Relaxed crystal structures

BiInSe2 (P21/m), relaxed in r2SCAN+rVV10:
{"group": "P2_1/m", "cell": {"a": 8.701, "b": 4.234, "c": 6.61, "beta": 115.6}, "sites": [["Bi", "2e", 0.2227, 0.25, 0.2516], ["In", "2e", 0.7219, 0.25, 0.2584], ["Se", "2e", 0.0473, 0.25, 0.7895], ["Se", "2e", 0.4379, 0.75, 0.2264]]}

InSn2Se2Br (P21/m), relaxed in r2SCAN+rVV10:
{"group": "P2_1/m", "cell": {"a": 13.674, "b": 4.186, "c": 6.238, "beta": 109.27}, "sites": [["In", "2e", 0.1212, 0.25, 0.3023], ["Sn", "2e", 0.4313, 0.25, 0.2641], ["Sn", "2e", 0.7545, 0.25, 0.2592], ["Se", "2e", 0.2878, 0.75, 0.2057], ["Se", "2e", 0.6116, 0.75, 0.2024], ["Br", "2e", 0.9449, 0.75, 0.2006]]}

InSn2Te2Br (P21/m), relaxed in r2SCAN+rVV10:
{"group": "P2_1/m", "cell": {"a": 14.216, "b": 4.383, "c": 6.462, "beta": 110.22}, "sites": [["In", "2e", 0.107, 0.25, 0.3087], ["Sn", "2e", 0.4261, 0.25, 0.2813], ["Sn", "2e", 0.7632, 0.25, 0.2793], ["Te", "2e", 0.2762, 0.75, 0.2077], ["Te", "2e", 0.6135, 0.75, 0.2075], ["Br", "2e", 0.9486, 0.75, 0.1938]]}

SnTe (Cmcm), relaxed in r2SCAN+rVV10:
{"group": "Cmcm", "cell": {"a": 4.506, "b": 12.429, "c": 4.519}, "sites": [["Sn", "4c", 0, 0.1296, 0.25], ["Te", "4c", 0, 0.3634, 0.25]]}

InSn2Te2Br (P21/m), relaxed in r2SCAN+rVV10:
{"group": "P2_1/m", "cell": {"a": 14.666, "b": 4.324, "c": 6.52, "beta": 111.46}, "sites": [["In", "2e", 0.104, 0.25, 0.3178], ["Sn", "2e", 0.4118, 0.25, 0.3839], ["Sn", "2e", 0.7595, 0.25, 0.2743], ["Te", "2e", 0.2674, 0.75, 0.2038], ["Te", "2e", 0.6129, 0.75, 0.1905], ["Br", "2e", 0.9517, 0.75, 0.1969]]}

InSn2Te2I (Cmcm), relaxed in r2SCAN+rVV10:
{"group": "Cmcm", "cell": {"a": 4.556, "b": 12.493, "c": 13.953}, "sites": [["In", "4c", 0, 0.0804, 0.25], ["I", "4c", 0, 0.3485, 0.25], ["Sn", "8f", 0, 0.1268, 0.5661], ["Te", "8f", 0, 0.3596, 0.5794]]}

InSn2Te2Br (Cmcm), relaxed in r2SCAN+rVV10:
{"group": "Cmcm", "cell": {"a": 4.49, "b": 12.397, "c": 13.516}, "sites": [["In", "4c", 0, 0.0787, 0.25], ["Br", "4c", 0, 0.336, 0.25], ["Sn", "8f", 0, 0.1301, 0.5771], ["Te", "8f", 0, 0.3651, 0.5767]]}

InSn2Te2I (Cmcm), relaxed in r2SCAN+rVV10:
{"group": "Cmcm", "cell": {"a": 14.11, "b": 12.424, "c": 4.522}, "sites": [["In", "4c", 0, 0.1008, 0.25], ["I", "4c", 0, 0.356, 0.25], ["Sn", "8g", 0.3161, 0.1231, 0.25], ["Te", "8g", 0.3292, 0.3587, 0.25]]}

Pb2InTe2I (Cmcm), relaxed in r2SCAN+rVV10:
{"group": "Cmcm", "cell": {"a": 4.563, "b": 12.706, "c": 14.347}, "sites": [["In", "4c", 0, 0.0954, 0.25], ["I", "4c", 0, 0.3503, 0.25], ["Pb", "8f", 0, 0.13, 0.5691], ["Te", "8f", 0, 0.3673, 0.5813]]}

Pb2InTe2Br (Cmcm), relaxed in r2SCAN+rVV10:
{"group": "Cmcm", "cell": {"a": 4.501, "b": 12.562, "c": 13.897}, "sites": [["In", "4c", 0, 0.0951, 0.25], ["Br", "4c", 0, 0.3371, 0.25], ["Pb", "8f", 0, 0.1287, 0.5787], ["Te", "8f", 0, 0.3695, 0.5792]]}

Pb2InTe2Br (Cmcm), relaxed in r2SCAN+rVV10:
{"group": "Cmcm", "cell": {"a": 4.506, "b": 25.745, "c": 13.936}, "sites": [["In", "4c", 0, 0.0474, 0.25], ["Br", "4c", 0, 0.1667, 0.25], ["In", "4c", 0, 0.3036, 0.25], ["Br", "4c", 0, 0.4213, 0.25], ["Pb", "8f", 0, 0.0639, 0.5761], ["Te", "8f", 0, 0.1835, 0.5753], ["Pb", "8f", 0, 0.3182, 0.5795], ["Te", "8f", 0, 0.4379, 0.5796]]}

Pb2InTe2Br (Immm), relaxed in r2SCAN+rVV10:
{"group": "Immm", "cell": {"a": 4.567, "b": 6.513, "c": 13.841}, "sites": [["Pb", "4i", 0, 0, 0.3254], ["In", "2a", 0, 0, 0], ["Te", "4j", 0.5, 0, 0.1726], ["Br", "2d", 0.5, 0, 0.5]]}

In2Ti3O7 (P21/m), relaxed in rev-vdW-DF2:
{"group": "P2_1/m", "cell": {"a": 9.862, "b": 3.757, "c": 9.305, "beta": 86.92}, "sites": [["In", "2e", 0.6004, 0.25, 0.6332], ["In", "2e", 0.5757, 0.25, 0.1238], ["Ti", "2e", 0.0369, 0.25, 0.274], ["Ti", "2e", 0.2051, 0.25, 0.6164], ["Ti", "2e", 0.122, 0.25, 0.9533], ["O", "2e", 0.1838, 0.25, 0.1322], ["O", "2e", 0.1247, 0.25, 0.434], ["O", "2e", 0.3787, 0.25, 0.5378], ["O", "2e", 0.2764, 0.25, 0.8289], ["O", "2e", 1.0145, 0.25, 0.7503], ["O", "2e", 0.8351, 0.25, 0.3586], ["O", "2e", 0.9268, 0.25, 0.0619]]}

Pb2InTe2Br (P21/m), relaxed in r2SCAN+rVV10:
{"group": "P2_1/m", "cell": {"a": 13.619, "b": 4.56, "c": 6.539, "beta": 101.21}, "sites": [["In", "2e", 0.1097, 0.25, 0.257], ["Pb", "2e", 0.4211, 0.25, 0.2226], ["Pb", "2e", 0.7723, 0.25, 0.333], ["Te", "2e", 0.2657, 0.75, 0.1453], ["Te", "2e", 0.6144, 0.75, 0.3072], ["Br", "2e", 0.9444, 0.75, 0.2029]]}

Pb2InTe2I (Immm), relaxed in r2SCAN+rVV10:
{"group": "Immm", "cell": {"a": 4.601, "b": 6.578, "c": 14.227}, "sites": [["Pb", "4i", 0, 0, 0.3158], ["In", "2a", 0, 0, 0], ["Te", "4j", 0.5, 0, 0.1683], ["I", "2d", 0.5, 0, 0.5]]}

Pb2InTe2I (Cmcm), relaxed in r2SCAN+rVV10:
{"group": "Cmcm", "cell": {"a": 14.027, "b": 12.647, "c": 4.674}, "sites": [["In", "4c", 0, 0.1003, 0.25], ["I", "4c", 0, 0.3585, 0.25], ["Pb", "8g", 0.3163, 0.1259, 0.25], ["Te", "8g", 0.332, 0.3634, 0.25]]}

Pb2InTe2Br (Cmcm), relaxed in r2SCAN+rVV10:
{"group": "Cmcm", "cell": {"a": 13.637, "b": 12.536, "c": 4.632}, "sites": [["In", "4c", 0, 0.104, 0.25], ["Br", "4c", 0, 0.3526, 0.25], ["Pb", "8g", 0.3255, 0.1259, 0.25], ["Te", "8g", 0.3288, 0.3657, 0.25]]}

Pb3In2Te3I2 (Cmcm), relaxed in r2SCAN:
{"group": "Cmcm", "cell": {"a": 4.319, "b": 12.734, "c": 31.895}, "sites": [["Pb", "4c", 0, 0.0126, 0.25], ["Te", "4c", 0, 0.3492, 0.25], ["In", "8f", 0, 0.3418, 0.3532], ["I", "8f", 0, 0.0308, 0.3538], ["Pb", "8f", 0, 0.1291, 0.4693], ["Te", "8f", 0, 0.3713, 0.4631]]}

Pb3In2Te3I2 (Cmcm), relaxed in r2SCAN:
{"group": "Cmcm", "cell": {"a": 4.621, "b": 13.103, "c": 24.336}, "sites": [["Pb", "4c", 0, 0.1642, 0.25], ["Te", "4c", 0, 0.3873, 0.25], ["In", "8f", 0, 0.9151, 0.344], ["I", "8f", 0, 0.6597, 0.3467], ["Pb", "8f", 0, 0.1349, 0.4625], ["Te", "8f", 0, 0.366, 0.4522]]}

Pb2InTe2I (Cmcm), relaxed in r2SCAN:
{"group": "Cmcm", "cell": {"a": 4.598, "b": 12.996, "c": 14.578}, "sites": [["In", "4c", 0, 0.1027, 0.25], ["I", "4c", 0, 0.3534, 0.25], ["Pb", "8f", 0, 0.1339, 0.5681], ["Te", "8f", 0, 0.3662, 0.5796]]}

PbInTeI (C2/m), relaxed in rev-vdW-DF2:
{"group": "C2/m", "cell": {"a": 12.739, "b": 4.602, "c": 9.677, "beta": 90.54}, "sites": [["In", "4i", 0.096, 0, 0.1336], ["I", "4i", 0.3536, 0, 0.1296], ["Te", "4i", 0.6301, 0, 0.3811], ["Pb", "4i", 0.8687, 0, 0.3921]]}

Pb11In6SnTe12I6 (Cm), relaxed in r2SCAN+rVV10:
{"group": "Cm", "cell": {"a": 12.69, "b": 13.686, "c": 14.32, "beta": 89.71}, "sites": [["Sn", "2a", 0.1313, 0, 0.5623], ["Pb", "4b", 0.1284, 0.3316, 0.5712], ["Pb", "2a", 0.1303, 0, 0.9313], ["Pb", "4b", 0.1309, 0.3331, 0.9294], ["Pb", "2a", 0.87, 0, 0.4333], ["Pb", "4b", 0.8709, 0.3339, 0.4297], ["Pb", "2a", 0.87, 0, 0.0685], ["Pb", "4b", 0.8705, 0.3322, 0.0683], ["In", "2a", 0.0943, 0, 0.248], ["In", "4b", 0.0958, 0.3352, 0.2494], ["In", "2a", 0.9135, 0, 0.7419], ["In", "4b", 0.9043, 0.3336, 0.7504], ["I", "2a", 0.3502, 0, 0.2496], ["I", "4b", 0.35, 0.3333, 0.2512], ["I", "2a", 0.651, 0, 0.7491], ["I", "4b", 0.6499, 0.3334, 0.7512], ["Te", "2a", 0.3605, 0, 0.581], ["Te", "4b", 0.3654, 0.3316, 0.5812], ["Te", "2a", 0.3678, 0, 0.9188], ["Te", "4b", 0.3681, 0.3339, 0.918], ["Te", "2a", 0.6317, 0, 0.4211], ["Te", "4b", 0.6329, 0.3362, 0.4201], ["Te", "2a", 0.6326, 0, 0.0818], ["Te", "4b", 0.6328, 0.3326, 0.0815]]}

Pb11In6SnTe12I6 (P2), relaxed in r2SCAN+rVV10:
{"group": "P2", "cell": {"a": 13.782, "b": 14.227, "c": 8.014, "beta": 124.96}, "sites": [["Sn", "1a", 0, 0.3116, 0], ["Pb", "2e", 0.3312, 0.3171, -0.0034], ["Pb", "1a", 0, 0.6837, 0], ["Pb", "2e", 0.3333, 0.6842, 0.0001], ["In", "1a", 0, -0.0014, 0], ["In", "2e", 0.3329, 0.0008, 0], ["Te", "1c", 0.5, 0.1696, 0], ["Te", "2e", 0.1633, 0.1704, 0], ["Te", "1c", 0.5, 0.8334, 0], ["Te", "2e", 0.1668, 0.8317, 0], ["I", "1c", 0.5, 0.4996, 0], ["I", "2e", 0.1675, 0.5012, -0.0005], ["In", "1b", 0, 0.4999, 0.5], ["In", "2e", 0.3326, 0.4998, 0.498], ["Pb", "1b", 0, 0.1842, 0.5], ["Pb", "2e", 0.3338, 0.1847, 0.5012], ["Pb", "1b", 0, 0.8156, 0.5], ["Pb", "2e", 0.3336, 0.8157, 0.5006], ["Te", "1d", 0.5, 0.3321, 0.5], ["Te", "2e", 0.1645, 0.3314, 0.494], ["Te", "1d", 0.5, 0.6682, 0.5], ["Te", "2e", 0.1668, 0.6682, 0.5001], ["I", "1d", 0.5, 0.0001, 0.5], ["I", "2e", 0.1668, 0, 0.5001]]}
